Relaxed structures: Ca2NH

Films of Ca2NH with (10-10) faces were cut to different thicknesses. Each has the bulk's composition, and bare surfaces. Indices refer to the conventional cell of the ordered crystal (P-3m1). The in-plane lattice was held at the bulk's, and all atoms relaxed.

The (10-10) surface of Ca2NH (P-3m1), 6.0 Å film, relaxed in PBEsol (GPAW):
8
Lattice="3.4703 0 0 0 6.0847 0 0 0 18.0015" pbc="T T F"
H 1.735 1.521 6.779
Ca 0 0.002 7.711
Ca 0 3.041 7.711
N 1.735 4.564 8.359
N 0 1.521 9.642
Ca 1.735 3.044 10.29
Ca 1.735 6.083 10.29
H 0 4.564 11.222

The (10-10) surface of Ca2NH (P-3m1), 9.0 Å film, relaxed in PBEsol (GPAW):
12
Lattice="3.4703 0 0 0 6.0847 0 0 0 21.0023" pbc="T T F"
Ca 0 5.611 7.062
H 1.735 1.201 7.303
N 1.735 4.314 7.721
Ca 0 2.749 8.078
Ca 1.735 4.543 10.023
H 0 0 10.501
N 0 3.042 10.501
Ca 1.735 1.541 10.979
Ca 0 3.335 12.924
N 1.735 1.771 13.282
H 1.735 4.884 13.699
Ca 0 0.474 13.94

The (10-10) surface of Ca2NH (P-3m1), 12.0 Å film, relaxed in PBEsol (GPAW):
16
Lattice="3.4703 0 0 0 6.0847 0 0 0 24.0032" pbc="T T F"
Ca 0 4.996 6.799
N 1.735 3.758 7.516
H 1.735 0.509 7.799
Ca 0 2.272 8.272
Ca 1.735 4.61 9.718
N 0 3.177 10.47
H 0 0.078 10.706
Ca 1.735 1.814 11.367
Ca 0 4.271 12.636
H 1.735 6.007 13.297
N 1.735 2.908 13.533
Ca 0 1.475 14.285
Ca 1.735 3.813 15.731
H 0 5.576 16.204
N 0 2.327 16.487
Ca 1.735 1.089 17.204

The (10-10) surface of Ca2NH (P-3m1), 15.0 Å film, relaxed in PBEsol (GPAW):
20
Lattice="3.4703 0 0 0 6.0847 0 0 0 27.0041" pbc="T T F"
Ca 0 5.127 6.789
N 1.735 3.888 7.495
H 1.735 0.63 7.835
Ca 0 2.403 8.256
Ca 1.735 4.724 9.71
N 0 3.293 10.444
H 0 0.167 10.81
Ca 1.735 1.939 11.385
Ca 0 4.406 12.616
H 1.735 0 13.502
N 1.735 3.042 13.502
Ca 0 1.679 14.388
Ca 1.735 4.146 15.619
H 0 5.918 16.194
N 0 2.792 16.56
Ca 1.735 1.361 17.294
Ca 0 3.682 18.748
H 1.735 5.455 19.169
N 1.735 2.196 19.51
Ca 0 0.958 20.216
